Relaxed surfaces of Cu3AsS4 (P-43m)

Miller indices refer to the conventional cell with roughly a = 5.3 Å. A slab's termination, or an adsorbate's site, needn't be the most stable one. Unless it was free, the lattice is the bulk crystal's, which may come from another functional.

A (110) slab with O added as an adsorbate (As6Cu18OS24), relaxed in RPBE with the first 24 atoms held:
49
Lattice="5.3877 7.6194 0 -5.3877 7.6194 0 0 0 23.6968" pbc="T T F"
S 1.456 3.81 5.748
S 1.456 11.429 5.748
S -4.197 7.619 5.896
S 1.191 7.619 5.896
Cu -3.072 5.718 6.352
Cu 2.315 5.718 6.352
Cu -3.072 9.521 6.352
Cu 2.315 9.521 6.352
Cu 0.135 3.81 7.571
Cu 0.135 11.429 7.571
S -1.343 1.989 7.747
S -1.343 5.631 7.747
S -1.343 9.608 7.747
S -1.343 13.25 7.747
As -0.031 7.619 7.794
As 5.356 7.619 7.794
S 1.37 3.81 9.63
S 1.37 11.429 9.63
Cu -2.694 5.715 9.662
Cu 2.694 5.715 9.662
S -4.018 7.619 9.695
S 1.37 7.619 9.695
Cu -2.694 9.524 9.662
Cu 2.694 9.524 9.662
As 0.008 3.804 11.532
As 0.008 11.435 11.532
S -1.38 5.744 11.565
S 4.006 5.735 11.572
Cu -0.029 7.619 11.562
Cu 5.366 7.619 11.569
S -1.38 9.495 11.565
S 4.006 9.503 11.572
S 1.363 3.803 13.43
S -4.061 7.619 13.43
S 1.339 7.619 13.409
S 1.363 11.436 13.43
Cu -2.681 5.766 13.519
Cu -2.681 9.472 13.519
Cu 2.709 5.744 13.551
Cu 2.709 9.495 13.551
Cu -0.39 3.817 14.918
Cu -0.39 11.422 14.918
S -1.321 5.823 15.377
S -1.321 9.416 15.377
S 3.989 5.735 15.457
As 0.109 7.619 15.461
As 5.373 7.619 15.452
S 3.989 9.504 15.457
O -4.392 7.619 16.744

A (110) slab with O added as an adsorbate (As6Cu18OS24), relaxed in RPBE with the first 24 atoms held:
49
Lattice="5.3877 7.6194 0 -5.3877 7.6194 0 0 0 23.6968" pbc="T T F"
As -5.285 7.619 5.708
As 0.103 7.619 5.708
S -1.332 5.817 5.792
S 4.055 5.817 5.792
S -1.332 9.422 5.792
S 4.055 9.422 5.792
Cu -0.391 3.81 6.265
Cu -0.391 11.429 6.265
S 1.377 3.81 7.736
Cu -2.677 5.759 7.673
Cu 2.711 5.759 7.673
Cu -2.677 9.48 7.673
Cu 2.711 9.48 7.673
S 1.377 11.429 7.736
S -4.058 7.619 7.756
S 1.33 7.619 7.756
Cu 0 0 9.63
As 0 3.81 9.63
S -1.37 5.747 9.63
S 4.018 5.747 9.63
Cu 0 7.619 9.63
S -1.37 9.492 9.63
S 4.018 9.492 9.63
As 0 11.429 9.63
S 1.348 7.619 11.44
S 1.33 3.814 11.529
Cu -2.668 5.703 11.539
Cu 2.642 5.789 11.49
S -3.967 7.619 11.49
Cu -2.668 9.536 11.539
Cu 2.642 9.45 11.49
S 1.33 11.425 11.529
S -1.35 5.405 13.397
S 3.962 5.692 13.419
As 5.262 7.619 13.424
S 3.962 9.547 13.419
S -1.35 9.834 13.397
Cu 0.107 3.691 13.557
Cu 0.107 11.548 13.557
As -0.38 7.619 13.906
Cu 2.226 5.591 14.884
Cu 2.226 9.648 14.884
Cu -2.842 5.971 14.976
Cu -2.842 9.268 14.976
O -1.72 7.619 15.159
S 1.501 3.573 15.318
S 1.501 11.666 15.318
S -4.559 7.619 15.435
S 1.376 7.619 15.409

A (110) slab with OH added as an adsorbate (As6Cu18HOS24), relaxed in RPBE with the first 24 atoms held:
50
Lattice="5.3877 7.6194 0 -5.3877 7.6194 0 0 0 23.6968" pbc="T T F"
S 1.456 3.81 5.748
S 1.456 11.429 5.748
S -4.197 7.619 5.896
S 1.191 7.619 5.896
Cu -3.072 5.718 6.352
Cu 2.315 5.718 6.352
Cu -3.072 9.521 6.352
Cu 2.315 9.521 6.352
Cu 0.135 3.81 7.571
Cu 0.135 11.429 7.571
S -1.343 1.989 7.747
S -1.343 5.631 7.747
S -1.343 9.608 7.747
S -1.343 13.25 7.747
As -0.031 7.619 7.794
As 5.356 7.619 7.794
S 1.37 3.81 9.63
S 1.37 11.429 9.63
Cu -2.694 5.715 9.662
Cu 2.694 5.715 9.662
S -4.018 7.619 9.695
S 1.37 7.619 9.695
Cu -2.694 9.524 9.662
Cu 2.694 9.524 9.662
As 0.013 3.805 11.536
Cu 5.35 7.618 11.543
As 0.016 11.434 11.535
S -1.371 5.747 11.557
S 4.005 5.732 11.578
Cu -0.024 7.622 11.57
S -1.373 9.494 11.558
S 4.006 9.506 11.581
S 1.355 3.801 13.445
S -4.027 7.624 13.407
S 1.33 7.618 13.432
S 1.379 11.439 13.435
Cu -2.627 5.731 13.521
Cu -2.628 9.514 13.523
Cu 2.703 5.733 13.55
Cu 2.71 9.494 13.559
Cu -0.407 3.837 14.917
Cu -0.38 11.42 14.897
As 5.286 7.628 15.207
S -1.348 5.837 15.441
S -1.321 9.432 15.422
S 4.02 5.741 15.472
As 0.132 7.638 15.478
S 4.02 9.493 15.497
H -3.597 7.198 16.457
O -4.423 7.692 16.646

A (110) slab with OH added as an adsorbate (As6Cu18HOS24), relaxed in RPBE with the first 24 atoms held:
50
Lattice="5.3877 7.6194 0 -5.3877 7.6194 0 0 0 23.6968" pbc="T T F"
As -5.285 7.619 5.708
As 0.103 7.619 5.708
S -1.332 5.817 5.792
S 4.055 5.817 5.792
S -1.332 9.422 5.792
S 4.055 9.422 5.792
Cu -0.391 3.81 6.265
Cu -0.391 11.429 6.265
S 1.377 3.81 7.736
Cu -2.677 5.759 7.673
Cu 2.711 5.759 7.673
Cu -2.677 9.48 7.673
Cu 2.711 9.48 7.673
S 1.377 11.429 7.736
S -4.058 7.619 7.756
S 1.33 7.619 7.756
Cu 0 0 9.63
As 0 3.81 9.63
S -1.37 5.747 9.63
S 4.018 5.747 9.63
Cu 0 7.619 9.63
S -1.37 9.492 9.63
S 4.018 9.492 9.63
As 0 11.429 9.63
S 1.374 3.81 11.52
Cu -2.675 5.678 11.536
Cu 2.708 5.731 11.544
S -3.986 7.605 11.493
S 1.402 7.634 11.493
Cu -2.679 9.508 11.544
Cu 2.713 9.561 11.536
S 1.311 11.429 11.552
As -0.032 7.613 13.392
As 5.356 7.626 13.392
S -1.309 9.623 13.429
S -1.309 13.235 13.429
S -1.366 2.013 13.464
Cu 0.105 3.81 13.463
S -1.366 5.607 13.464
Cu 0.154 11.429 13.706
Cu 2.358 5.804 14.81
Cu -3.029 9.434 14.81
Cu -3.09 5.739 14.856
Cu 2.298 9.5 14.856
S 1.492 3.81 15.336
S -4.248 7.621 15.326
S 1.14 7.618 15.326
S 1.506 11.429 15.5
H -0.453 3.81 16.373
O 0.465 3.81 16.705

A (110) slab with CO added as an adsorbate (As6CCu18OS24), relaxed in RPBE with the first 24 atoms held:
50
Lattice="5.3877 7.6194 0 -5.3877 7.6194 0 0 0 23.6968" pbc="T T F"
S 1.456 3.81 5.748
S 1.456 11.429 5.748
S -4.197 7.619 5.896
S 1.191 7.619 5.896
Cu -3.072 5.718 6.352
Cu 2.315 5.718 6.352
Cu -3.072 9.521 6.352
Cu 2.315 9.521 6.352
Cu 0.135 3.81 7.571
Cu 0.135 11.429 7.571
S -1.343 1.989 7.747
S -1.343 5.631 7.747
S -1.343 9.608 7.747
S -1.343 13.25 7.747
As -0.031 7.619 7.794
As 5.356 7.619 7.794
S 1.37 3.81 9.63
S 1.37 11.429 9.63
Cu -2.694 5.715 9.662
Cu 2.694 5.715 9.662
S -4.018 7.619 9.695
S 1.37 7.619 9.695
Cu -2.694 9.524 9.662
Cu 2.694 9.524 9.662
As 0.011 3.81 11.548
As 0.01 11.429 11.53
S -1.38 5.727 11.572
S 4.009 5.744 11.56
Cu -0.04 7.613 11.554
Cu 5.348 7.626 11.554
S -1.379 9.495 11.56
S 4.008 9.512 11.572
S 1.345 3.81 13.429
S -4.081 7.622 13.42
S 1.307 7.618 13.421
Cu -2.725 5.758 13.501
Cu 2.686 5.759 13.493
Cu -2.701 9.48 13.493
Cu 2.663 9.482 13.502
S 1.368 11.43 13.453
Cu -0.413 11.43 14.911
S -1.332 5.791 15.34
S 4.056 9.449 15.34
Cu -0.004 3.81 15.433
S 4.031 5.821 15.372
S -1.357 9.419 15.373
As -5.331 7.645 15.466
As 0.055 7.595 15.466
C 1.021 3.809 17.006
O 1.474 3.808 18.06

A (110) slab with CO added as an adsorbate (As6CCu18OS24), relaxed in RPBE with the first 24 atoms held:
50
Lattice="5.3877 7.6194 0 -5.3877 7.6194 0 0 0 23.6968" pbc="T T F"
As -5.285 7.619 5.708
As 0.103 7.619 5.708
S -1.332 5.817 5.792
S 4.055 5.817 5.792
S -1.332 9.422 5.792
S 4.055 9.422 5.792
Cu -0.391 3.81 6.265
Cu -0.391 11.429 6.265
S 1.377 3.81 7.736
Cu -2.677 5.759 7.673
Cu 2.711 5.759 7.673
Cu -2.677 9.48 7.673
Cu 2.711 9.48 7.673
S 1.377 11.429 7.736
S -4.058 7.619 7.756
S 1.33 7.619 7.756
Cu 0 0 9.63
As 0 3.81 9.63
S -1.37 5.747 9.63
S 4.018 5.747 9.63
Cu 0 7.619 9.63
S -1.37 9.492 9.63
S 4.018 9.492 9.63
As 0 11.429 9.63
Cu -2.67 5.684 11.549
Cu 2.71 5.69 11.534
S -3.979 7.616 11.482
S 1.405 7.618 11.479
Cu 2.724 9.538 11.541
Cu -2.684 9.557 11.531
S 1.3 3.815 11.553
S 1.335 11.431 11.564
As -0.039 7.622 13.363
S -1.362 9.629 13.443
S -1.353 13.262 13.448
As -0.006 15.227 13.382
S -1.336 1.976 13.453
S -1.387 5.666 13.491
Cu 0.076 3.843 13.641
Cu 0.106 11.442 13.566
Cu 2.294 5.725 14.826
Cu -3.106 9.51 14.805
Cu 2.297 9.576 14.839
S 1.207 7.648 15.249
S -4.214 7.61 15.275
S 1.487 11.527 15.319
S 1.459 3.813 15.424
Cu -2.667 5.797 15.457
C -1.75 6.021 17.082
O -1.259 6.045 18.117
